Relaxed structures: Fd-3m Si(111) on P-6m2 InSe(0001)

1 cell of Si(111) on 1 of InSe(0001), with [01-1] along [11-20]; the film is strained by +4.8% and +4.8% in the plane and −1.9% along its normal. The learned potential PET-MAD placed the film on the substrate, for up to three pairs of terminations. DFT then relaxed up to 6 Å on each side of the interface, with the rest of the substrate held and the rest of the film rigid, and the same atoms of each slab alone.

The strained slab of Fd-3m Si(111) alone (HSi16), relaxed in r2SCAN+rVV10:
17
Lattice="4.026 0 0 -2.013 3.4866 0 0 0 38.4" pbc="T T F"
Si 0.01 0.985 7.427
Si 2.019 2.15 7.947
Si 2.01 2.156 10.333
Si -0.004 3.319 11.048
Si 0 3.315 13.414
Si 0 0.991 14.136
Si 0 0.991 16.489
Si 2.013 2.153 17.21
Si 2.013 2.153 19.563
Si 0 3.316 20.285
Si 0 3.315 22.638
Si 0 0.991 23.36
Si 0.002 0.998 25.712
Si 2.015 2.16 26.433
Si 2.012 2.167 28.79
Si -0.001 3.328 29.481
H 0 3.327 30.976
